Relaxed structures from a DFT study of Cl substituting for Ni at the metastable form of the coincidence interface of Si-terminated NiSi2(111) with O-terminated α-quartz SiO2(0001)

They can include metastable forms and reference structures, such as a clean host or a free molecule. Learned potentials proposed many of the starting structures, and made any amorphous part.

A slab (ClNi36O48Si94, net moment 3.8 μB), relaxed in r2SCAN with the first 33 atoms held:
179
Lattice="9.52 3.2978 0 -7.616 6.5957 0 0 0 39.92" pbc="T T F"
Si -4.725 6.438 15.118
Si 0.007 7.894 15.111
Si -1.216 3.281 15.294
Si 3.422 4.505 15.457
O 3.299 1.285 15.722
O 0.062 6.481 15.89
O -1.65 4.631 16.091
O -0.281 2.346 16.247
O 0.057 9.114 16.187
O -5.008 5.403 16.331
O 2.869 5.795 16.277
O 3.897 3.492 16.68
Si -0.904 5.771 17.042
Si 3.814 1.872 17.183
Si 0.181 2.374 17.831
Si 2.185 5.782 17.799
Si 0.182 8.958 17.827
Si -5.48 5.61 17.904
Si 5.989 5.664 18.043
Ni -1.783 7.681 18.413
Ni 2.107 1.283 18.648
Ni 0.314 4.602 18.624
Ni 4.049 4.513 18.654
Ni 2.094 7.889 18.708
Ni -3.618 4.494 18.822
Ni 7.812 4.509 18.758
Si 5.904 3.304 19.25
Si 0.221 0.179 19.264
Si 2.149 3.438 19.348
Si -1.619 3.474 19.327
Si -3.626 6.698 19.329
Si 3.986 6.716 19.282
Si 0.19 6.78 19.31
O 2.373 9.025 6.499
O -2.167 7.374 6.631
O 0.917 4.121 6.867
O 5.607 5.748 6.882
O 2.714 2.307 7.577
O 7.408 3.979 7.663
O -0.721 0.846 8.047
Si 1.935 9.236 8.041
O 4.068 2.454 8.068
Si 1.757 3.573 8.132
Si -2.757 7.574 8.121
Si 6.479 5.288 8.162
O -3.751 6.403 8.602
O 0.89 8.164 8.63
O -2.022 3.091 8.764
O 2.732 4.645 8.853
O -6.35 6.036 9.075
O 0.669 3.002 9.193
O 5.406 4.817 9.287
O -1.66 7.822 9.285
Si -4.89 6.228 9.725
Si -0.812 3.176 9.828
Si -0.181 8.154 9.828
Si 3.93 4.665 9.934
O -0.832 4.637 10.51
O 7.407 2.965 10.628
O -4.492 4.937 10.629
O 2.665 0.952 10.655
O 3.833 3.348 10.869
O 3.708 5.945 10.896
O 0.284 7.014 10.872
O -1.08 2.079 10.985
Si 3.14 2.122 11.643
Si -0.284 5.695 11.582
Si 7.878 4.059 11.707
Si 4.321 7.213 11.66
O 3.108 7.997 12.367
O 1.82 2.614 12.455
O 0.935 5.099 12.482
O -1.555 6.097 12.494
O 9.086 3.491 12.608
O 4.261 1.537 12.651
O 6.619 4.404 12.681
O 5.375 6.715 12.798
Si 1.165 3.768 13.372
Si -2.434 7.062 13.414
Si 2.335 8.976 13.363
Si 5.898 5.458 13.666
O -0.311 3.442 13.963
O -3.429 6.056 14.233
O 1.319 8.036 14.207
O -6.096 6.474 14.271
O -1.41 7.941 14.334
O 4.644 4.796 14.465
O 2.167 3.959 14.629
O -2.599 2.598 14.845
Si -1.713 7.782 20.762
Si 2.134 1.24 20.898
Si 0.256 4.536 20.886
Si 4.035 4.469 20.885
Si 2.121 7.827 20.936
Si -3.536 4.545 21.002
Si 7.846 4.529 20.963
Ni 0.229 0.138 21.733
Ni 5.942 3.377 21.675
Ni -3.586 6.737 21.741
Ni 0.198 6.736 21.718
Ni 4.048 6.688 21.677
Ni -1.634 3.427 21.751
Ni 2.136 3.428 21.761
Si -5.487 5.611 22.433
Si 2.116 5.635 22.428
Si 5.959 5.596 22.422
Si 0.229 8.921 22.449
Si 0.246 2.322 22.482
Si 4.036 2.321 22.452
Si -1.677 5.634 22.466
Si 0.228 0.13 24.042
Si -1.662 3.428 24.041
Si 2.13 3.422 24.045
Si 5.939 3.409 23.992
Si -3.578 6.724 24.028
Si 0.211 6.732 24.022
Si 4.036 6.71 24
Ni 0.229 2.321 24.837
Ni 4.039 2.319 24.787
Ni -5.478 5.608 24.782
Ni -1.684 5.626 24.813
Ni 2.116 5.638 24.774
Ni 5.946 5.61 24.757
Ni 0.223 8.928 24.801
Si 4.031 4.521 25.514
Si 2.142 1.216 25.565
Si -3.577 4.506 25.566
Si 0.222 4.53 25.574
Si 7.835 4.523 25.588
Si -1.68 7.825 25.571
Si 2.13 7.828 25.557
Si 4.045 2.311 27.114
Si -5.462 5.625 27.129
Si -1.683 5.635 27.141
Si 2.118 5.639 27.114
Si 5.938 5.613 27.104
Si 0.23 8.931 27.141
Si 0.219 2.325 27.164
Ni 4.021 4.505 27.795
Ni 2.148 1.229 27.873
Ni -3.565 4.503 27.894
Ni 0.216 4.545 27.89
Ni 7.818 4.523 27.924
Ni -1.674 7.834 27.882
Ni 2.141 7.843 27.867
Si 4.034 6.688 28.643
Si 0.255 0.146 28.686
Si -1.666 3.424 28.736
Si 2.124 3.419 28.696
Si 5.901 3.418 28.732
Si -3.573 6.721 28.698
Si 0.228 6.759 28.684
Si 4.011 4.462 30.107
Si 0.241 4.607 30.243
Si 2.188 7.856 30.236
Si 2.262 1.255 30.287
Si -3.529 4.447 30.29
Si 7.846 4.48 30.28
Si -1.703 7.84 30.285
Ni 0.336 0.145 30.928
Ni -3.542 6.598 30.938
Ni 4.053 6.651 30.873
Ni 0.28 6.811 30.938
Ni 5.928 3.437 31.007
Ni 2.096 3.487 30.956
Ni -1.571 3.39 31.056
Si 0.347 2.265 31.841
Si -5.426 5.571 31.829
Si -1.612 5.719 31.785
Si 0.3 8.973 31.769
Si 5.929 5.666 31.879
Si 1.985 5.798 32.062
Ni 3.924 4.591 32.354
Cl 5.079 2.876 33.222
Si -1.759 2.233 33.344
Si -0.641 4.224 33.312
Si 3.91 6.865 33.274
Si -0.231 0.256 33.358
Si 1.743 3.668 33.381

A slab (Ni37O48Si94, net moment 3.8 μB), relaxed in r2SCAN with the first 33 atoms held:
179
Lattice="9.52 3.2978 0 -7.616 6.5957 0 0 0 39.92" pbc="T T F"
Si -4.725 6.438 15.118
Si 0.007 7.894 15.111
Si -1.216 3.281 15.294
Si 3.422 4.505 15.457
O 3.299 1.285 15.722
O 0.062 6.481 15.89
O -1.65 4.631 16.091
O -0.281 2.346 16.247
O 0.057 9.114 16.187
O -5.008 5.403 16.331
O 2.869 5.795 16.277
O 3.897 3.492 16.68
Si -0.904 5.771 17.042
Si 3.814 1.872 17.183
Si 0.181 2.374 17.831
Si 2.185 5.782 17.799
Si 0.182 8.958 17.827
Si -5.48 5.61 17.904
Si 5.989 5.664 18.043
Ni -1.783 7.681 18.413
Ni 2.107 1.283 18.648
Ni 0.314 4.602 18.624
Ni 4.049 4.513 18.654
Ni 2.094 7.889 18.708
Ni -3.618 4.494 18.822
Ni 7.812 4.509 18.758
Si 5.904 3.304 19.25
Si 0.221 0.179 19.264
Si 2.149 3.438 19.348
Si -1.619 3.474 19.327
Si -3.626 6.698 19.329
Si 3.986 6.716 19.282
Si 0.19 6.78 19.31
O 2.368 9.025 6.498
O -2.16 7.374 6.634
O 0.922 4.12 6.865
O 5.605 5.748 6.886
O 2.718 2.308 7.58
O 7.406 3.978 7.665
O -0.723 0.846 8.048
Si 1.934 9.236 8.041
O 4.072 2.455 8.069
Si 1.76 3.574 8.132
Si -2.754 7.575 8.123
Si 6.478 5.288 8.164
O -3.749 6.404 8.602
O 0.891 8.164 8.633
O -2.022 3.092 8.764
O 2.734 4.647 8.854
O -6.349 6.038 9.071
O 0.669 3.003 9.19
O 5.407 4.82 9.292
O -1.66 7.823 9.289
Si -4.889 6.228 9.723
Si -0.811 3.177 9.827
Si -0.18 8.155 9.831
Si 3.93 4.666 9.937
O -0.831 4.639 10.508
O 7.408 2.966 10.631
O -4.494 4.936 10.626
O 2.664 0.951 10.655
O 3.831 3.348 10.869
O 3.706 5.945 10.9
O 0.284 7.016 10.876
O -1.077 2.081 10.984
Si 3.14 2.12 11.643
Si -0.283 5.694 11.583
Si 7.877 4.063 11.708
Si 4.317 7.216 11.661
O 3.103 8.006 12.36
O 1.821 2.611 12.457
O 0.937 5.096 12.481
O -1.553 6.093 12.497
O 4.263 1.534 12.648
O 9.079 3.497 12.617
O 6.614 4.412 12.676
O 5.368 6.722 12.803
Si 1.166 3.766 13.372
Si -2.433 7.061 13.414
Si 2.333 8.979 13.363
Si 5.895 5.463 13.666
O -0.311 3.441 13.963
O -3.429 6.056 14.233
O 1.32 8.034 14.207
O -6.095 6.474 14.27
O -1.41 7.942 14.333
O 4.643 4.797 14.465
O 2.167 3.958 14.629
O -2.599 2.599 14.844
Si -1.712 7.781 20.761
Si 2.132 1.241 20.898
Si 0.259 4.535 20.888
Si 4.04 4.47 20.883
Si 2.123 7.828 20.936
Si -3.537 4.548 21.003
Si 7.847 4.529 20.963
Ni 0.228 0.136 21.737
Ni 5.944 3.374 21.674
Ni -3.588 6.741 21.742
Ni 0.202 6.736 21.718
Ni 4.049 6.689 21.677
Ni -1.634 3.428 21.752
Ni 2.145 3.429 21.759
Si -5.485 5.612 22.435
Si 2.118 5.634 22.43
Si 5.958 5.594 22.419
Si 0.252 2.324 22.472
Si 4.04 2.322 22.46
Si -1.677 5.639 22.462
Si 0.229 8.919 22.452
Si 0.229 0.13 24.045
Si -1.659 3.431 24.041
Si 2.144 3.426 24.044
Si 5.939 3.406 23.991
Si -3.579 6.729 24.03
Si 0.212 6.735 24.023
Si 4.037 6.711 24.002
Ni 0.248 2.329 24.815
Ni 4.046 2.322 24.805
Ni -5.476 5.608 24.786
Ni -1.686 5.636 24.804
Ni 2.117 5.638 24.778
Ni 5.946 5.606 24.751
Ni 0.22 8.927 24.807
Si 4.03 4.524 25.52
Si 2.149 1.215 25.572
Si -3.571 4.503 25.561
Si 0.216 4.535 25.561
Si 7.852 4.533 25.562
Si -1.679 7.825 25.596
Si 2.13 7.829 25.556
Si 0.249 2.336 27.141
Si 4.045 2.305 27.143
Si -5.454 5.608 27.138
Si 2.113 5.636 27.12
Si 5.943 5.597 27.098
Si -1.695 5.651 27.138
Si 0.226 8.933 27.148
Ni 4.012 4.501 27.803
Ni 2.158 1.208 27.884
Ni -3.552 4.481 27.877
Ni 7.868 4.546 27.87
Ni 0.193 4.555 27.863
Ni -1.681 7.84 27.929
Ni 2.139 7.837 27.856
Si 4.036 6.69 28.631
Si 0.259 0.134 28.683
Si 2.096 3.426 28.651
Si 5.946 3.456 28.687
Si -3.563 6.68 28.725
Si 0.225 6.77 28.685
Si -1.665 3.421 28.753
Si 4.02 4.386 30.143
Si 7.933 4.515 30.222
Si 0.164 4.663 30.217
Si 2.161 7.843 30.227
Si 2.284 1.242 30.301
Si -3.542 4.388 30.299
Si -1.781 7.927 30.422
Ni 4.024 6.629 30.843
Ni 1.96 3.529 30.889
Ni 6.032 3.587 30.939
Ni -7.258 6.71 30.938
Ni 0.214 6.875 30.943
Ni -3.561 6.508 30.979
Ni -1.575 3.377 31.101
Ni 3.995 2.344 31.316
Si 0.32 2.213 31.847
Si -5.45 5.51 31.832
Si -1.614 5.697 31.822
Si 0.229 9.038 31.789
Si 1.945 5.793 31.901
Si 5.876 5.62 32.043
Ni 3.744 4.609 32.379
Si 1.858 3.572 33.298
Si -0.528 4.243 33.334
Si 4.016 6.804 33.273
Si -0.197 0.228 33.367
Si -1.681 2.258 33.392

A slab (ClNi36O48Si94, net moment 3.8 μB), relaxed in r2SCAN with the first 33 atoms held:
179
Lattice="9.52 3.2978 0 -7.616 6.5957 0 0 0 39.92" pbc="T T F"
Si -4.725 6.438 15.118
Si 0.007 7.894 15.111
Si -1.216 3.281 15.294
Si 3.422 4.505 15.457
O 3.299 1.285 15.722
O 0.062 6.481 15.89
O -1.65 4.631 16.091
O -0.281 2.346 16.247
O 0.057 9.114 16.187
O -5.008 5.403 16.331
O 2.869 5.795 16.277
O 3.897 3.492 16.68
Si -0.904 5.771 17.042
Si 3.814 1.872 17.183
Si 0.181 2.374 17.831
Si 2.185 5.782 17.799
Si 0.182 8.958 17.827
Si -5.48 5.61 17.904
Si 5.989 5.664 18.043
Ni -1.783 7.681 18.413
Ni 2.107 1.283 18.648
Ni 0.314 4.602 18.624
Ni 4.049 4.513 18.654
Ni 2.094 7.889 18.708
Ni -3.618 4.494 18.822
Ni 7.812 4.509 18.758
Si 5.904 3.304 19.25
Si 0.221 0.179 19.264
Si 2.149 3.438 19.348
Si -1.619 3.474 19.327
Si -3.626 6.698 19.329
Si 3.986 6.716 19.282
Si 0.19 6.78 19.31
O 2.37 9.025 6.499
O -2.166 7.372 6.631
O 0.919 4.12 6.864
O 5.605 5.747 6.883
O 2.716 2.308 7.578
O 7.405 3.978 7.664
O -0.724 0.846 8.047
Si 1.933 9.236 8.041
O 4.07 2.455 8.067
Si 1.758 3.573 8.131
Si -2.757 7.573 8.12
Si 6.478 5.288 8.163
O -3.752 6.404 8.602
O 0.89 8.163 8.631
O -2.023 3.091 8.764
O 2.732 4.646 8.853
O -6.352 6.038 9.074
O 0.668 3.002 9.191
O 5.405 4.819 9.289
O -1.66 7.82 9.285
Si -4.892 6.227 9.724
Si -0.812 3.175 9.827
Si -0.182 8.153 9.828
Si 3.929 4.665 9.936
O -0.833 4.636 10.51
O 7.405 2.964 10.63
O -4.495 4.935 10.626
O 2.664 0.949 10.657
O 3.831 3.346 10.867
O 3.706 5.943 10.899
O 0.284 7.013 10.872
O -1.078 2.077 10.982
Si 3.14 2.12 11.643
Si -0.283 5.693 11.583
Si 7.876 4.059 11.707
Si 4.318 7.214 11.66
O 3.106 8 12.364
O 1.821 2.612 12.456
O 0.936 5.098 12.482
O -1.554 6.096 12.495
O 4.263 1.536 12.649
O 9.082 3.492 12.612
O 6.617 4.407 12.678
O 5.372 6.719 12.8
Si 1.165 3.767 13.372
Si -2.433 7.062 13.414
Si 2.334 8.977 13.363
Si 5.897 5.46 13.666
O -0.311 3.442 13.963
O -3.429 6.056 14.233
O 1.32 8.035 14.207
O -6.095 6.474 14.27
O -1.41 7.942 14.333
O 4.643 4.796 14.465
O 2.167 3.958 14.629
O -2.599 2.598 14.845
Si -1.713 7.784 20.761
Si 2.129 1.244 20.896
Si 0.259 4.537 20.886
Si 4.039 4.471 20.883
Si 2.123 7.828 20.937
Si 7.846 4.529 20.963
Si -3.535 4.553 21.003
Ni 0.227 0.134 21.742
Ni -1.633 3.429 21.749
Ni 5.943 3.378 21.681
Ni -3.591 6.748 21.744
Ni 0.199 6.738 21.717
Ni 4.053 6.691 21.678
Ni 2.144 3.431 21.76
Si -5.484 5.613 22.439
Si 2.117 5.637 22.427
Si 5.96 5.598 22.429
Si 0.251 2.325 22.47
Si 4.039 2.327 22.472
Si -1.68 5.641 22.461
Si 0.226 8.921 22.462
Si 0.221 0.126 24.048
Si -1.661 3.432 24.038
Si 2.14 3.429 24.044
Si 5.936 3.416 24
Si -3.585 6.741 24.032
Si 0.205 6.736 24.021
Si 4.037 6.715 24.003
Ni 0.245 2.324 24.812
Ni 4.044 2.337 24.825
Ni -5.478 5.612 24.79
Ni -1.696 5.636 24.797
Ni 2.111 5.644 24.771
Ni 5.949 5.619 24.771
Ni 0.208 8.925 24.823
Si 0.208 4.535 25.539
Si 4.026 4.544 25.532
Si 2.145 1.218 25.576
Si -3.577 4.518 25.589
Si 7.851 4.535 25.573
Si -1.694 7.819 25.611
Si 2.13 7.833 25.56
Si 0.235 2.326 27.139
Si -5.468 5.616 27.144
Si -1.707 5.645 27.129
Si 2.11 5.644 27.11
Si 5.94 5.628 27.122
Si 4.033 2.326 27.154
Si 0.211 8.928 27.156
Ni 0.187 4.543 27.828
Ni 4.009 4.551 27.818
Ni 2.14 1.217 27.883
Ni -3.567 4.511 27.925
Ni 7.861 4.539 27.887
Ni 2.126 7.832 27.852
Ni -1.707 7.817 27.958
Si 2.096 3.439 28.624
Si 5.922 3.467 28.644
Si 0.235 6.745 28.643
Si 0.259 0.115 28.717
Si 4.019 6.736 28.736
Si -1.681 3.418 28.755
Si -3.606 6.721 28.857
Si 4.024 4.513 30.149
Si 7.927 4.509 30.24
Si 0.185 4.649 30.16
Si 2.132 7.798 30.238
Si 2.275 1.243 30.301
Si -3.525 4.583 30.338
Si -1.792 7.913 30.38
Ni 1.992 3.574 30.848
Ni 5.992 3.55 30.875
Ni 0.165 6.82 30.883
Ni -7.226 6.695 30.992
Ni 4.133 6.835 31.007
Ni -1.52 3.371 31.071
Ni 3.983 2.3 31.297
Si -1.837 5.748 31.61
Si 0.19 8.993 31.731
Si 0.35 2.209 31.913
Si 5.909 5.594 31.894
Si 1.439 5.376 32.294
Ni 3.768 4.641 32.357
Si -5.936 5.372 32.369
Si 2.543 2.782 32.987
Si -0.692 4.477 33.172
Si 3.187 6.559 33.348
Si -1.709 2.396 33.377
Si 9.188 3.446 33.351
Cl -4.363 6.13 33.565

A slab (Ni37O48Si94, net moment 3.8 μB), relaxed in r2SCAN with the first 33 atoms held:
179
Lattice="9.52 3.2978 0 -7.616 6.5957 0 0 0 39.92" pbc="T T F"
Si -4.725 6.438 15.118
Si 0.007 7.894 15.111
Si -1.216 3.281 15.294
Si 3.422 4.505 15.457
O 3.299 1.285 15.722
O 0.062 6.481 15.89
O -1.65 4.631 16.091
O -0.281 2.346 16.247
O 0.057 9.114 16.187
O -5.008 5.403 16.331
O 2.869 5.795 16.277
O 3.897 3.492 16.68
Si -0.904 5.771 17.042
Si 3.814 1.872 17.183
Si 0.181 2.374 17.831
Si 2.185 5.782 17.799
Si 0.182 8.958 17.827
Si -5.48 5.61 17.904
Si 5.989 5.664 18.043
Ni -1.783 7.681 18.413
Ni 2.107 1.283 18.648
Ni 0.314 4.602 18.624
Ni 4.049 4.513 18.654
Ni 2.094 7.889 18.708
Ni -3.618 4.494 18.822
Ni 7.812 4.509 18.758
Si 5.904 3.304 19.25
Si 0.221 0.179 19.264
Si 2.149 3.438 19.348
Si -1.619 3.474 19.327
Si -3.626 6.698 19.329
Si 3.986 6.716 19.282
Si 0.19 6.78 19.31
O 2.369 9.023 6.499
O -2.163 7.374 6.632
O 0.918 4.12 6.866
O 5.605 5.745 6.883
O 2.716 2.308 7.579
O 7.405 3.975 7.664
O -0.724 0.843 8.047
Si 1.933 9.234 8.041
O 4.07 2.454 8.07
Si 1.758 3.573 8.132
Si -2.756 7.574 8.121
Si 6.477 5.285 8.162
O -3.75 6.402 8.601
O 0.891 8.162 8.633
O -2.023 3.09 8.763
O 2.732 4.645 8.853
O -6.35 6.036 9.072
O 0.667 3.002 9.191
O 5.406 4.816 9.29
O -1.661 7.821 9.287
Si -4.89 6.228 9.723
Si -0.813 3.175 9.826
Si -0.181 8.153 9.83
Si 3.929 4.666 9.936
O -0.834 4.637 10.508
O 7.406 2.964 10.63
O -4.493 4.938 10.628
O 2.664 0.953 10.651
O 3.83 3.35 10.872
O 3.707 5.947 10.896
O 0.283 7.013 10.875
O -1.08 2.078 10.983
Si 3.141 2.119 11.642
Si -0.283 5.691 11.583
Si 7.877 4.059 11.707
Si 4.319 7.215 11.66
O 3.107 8 12.365
O 1.822 2.607 12.46
O 0.938 5.093 12.477
O -1.551 6.091 12.5
O 4.266 1.531 12.644
O 9.084 3.493 12.611
O 6.618 4.407 12.68
O 5.373 6.718 12.799
Si 1.166 3.764 13.372
Si -2.432 7.059 13.414
Si 2.334 8.977 13.363
Si 5.897 5.46 13.666
O -0.311 3.441 13.963
O -3.43 6.055 14.233
O 1.319 8.035 14.207
O -6.096 6.474 14.271
O -1.41 7.941 14.334
O 4.643 4.797 14.465
O 2.167 3.959 14.629
O -2.599 2.599 14.845
Si -1.712 7.784 20.766
Si 2.133 1.241 20.898
Si 0.257 4.532 20.886
Si 4.04 4.469 20.883
Si 2.122 7.827 20.936
Si 7.844 4.534 20.961
Si -3.535 4.552 21.003
Ni 0.223 0.138 21.73
Ni 5.946 3.383 21.683
Ni 0.201 6.732 21.713
Ni 4.051 6.689 21.67
Ni -1.639 3.431 21.756
Ni 2.142 3.429 21.757
Ni -3.586 6.742 21.753
Si -5.49 5.612 22.43
Si 2.12 5.634 22.427
Si 5.956 5.602 22.434
Si 0.248 2.325 22.466
Si 4.041 2.327 22.463
Si -1.675 5.637 22.473
Si 0.228 8.915 22.453
Si 0.215 0.132 24.037
Si -1.663 3.43 24.046
Si 2.148 3.423 24.04
Si 5.948 3.416 24.003
Si -3.576 6.728 24.039
Si 0.217 6.722 24.018
Si 4.037 6.713 23.995
Ni 0.241 2.33 24.812
Ni 4.06 2.33 24.804
Ni -5.498 5.611 24.77
Ni -1.678 5.627 24.821
Ni 2.13 5.634 24.773
Ni 5.938 5.622 24.787
Ni 0.221 8.907 24.81
Si 2.152 1.222 25.539
Si 7.846 4.52 25.546
Si -3.589 4.531 25.567
Si 0.233 4.534 25.567
Si 4.029 4.522 25.555
Si -1.681 7.817 25.616
Si 2.128 7.816 25.575
Si 0.232 2.335 27.128
Si 4.062 2.326 27.13
Si -5.497 5.621 27.111
Si 2.135 5.628 27.112
Si 5.937 5.634 27.131
Si 0.216 8.903 27.146
Si -1.667 5.635 27.15
Ni 2.15 1.236 27.83
Ni 7.848 4.518 27.846
Ni 0.246 4.539 27.885
Ni 4.029 4.522 27.867
Ni -3.589 4.557 27.887
Ni 2.122 7.801 27.9
Ni -1.678 7.81 27.973
Si 0.24 0.124 28.637
Si -1.672 3.425 28.631
Si 2.115 3.444 28.727
Si 5.967 3.446 28.718
Si 4.041 6.716 28.709
Si -3.588 6.744 28.816
Si 0.231 6.716 28.76
Si 2.139 1.317 30.119
Si 4.036 4.421 30.166
Si 7.903 4.525 30.221
Si -3.584 4.502 30.253
Si 0.241 4.553 30.267
Si 2.127 7.775 30.269
Si -1.612 7.909 30.373
Ni -1.664 3.424 30.848
Ni 0.297 0.11 30.873
Ni 6.051 3.532 30.991
Ni 4.074 6.707 30.965
Ni 2.037 3.471 31.07
Ni 0.199 6.73 31.074
Ni 4.059 2.077 31.23
Si -3.56 6.502 31.689
Si 0.29 8.993 31.826
Si 2.059 5.716 31.947
Si 0.142 2.311 31.999
Si 6.059 5.657 32.021
Si -1.473 5.439 32.084
Si -5.773 5.343 32.268
Ni 2.099 1.035 32.372
Ni 4.058 4.579 32.368
Si 0.068 0.101 33.34
Si 3.252 2.737 33.254
Si -1.632 3.339 33.301
Si 3.719 6.584 33.494
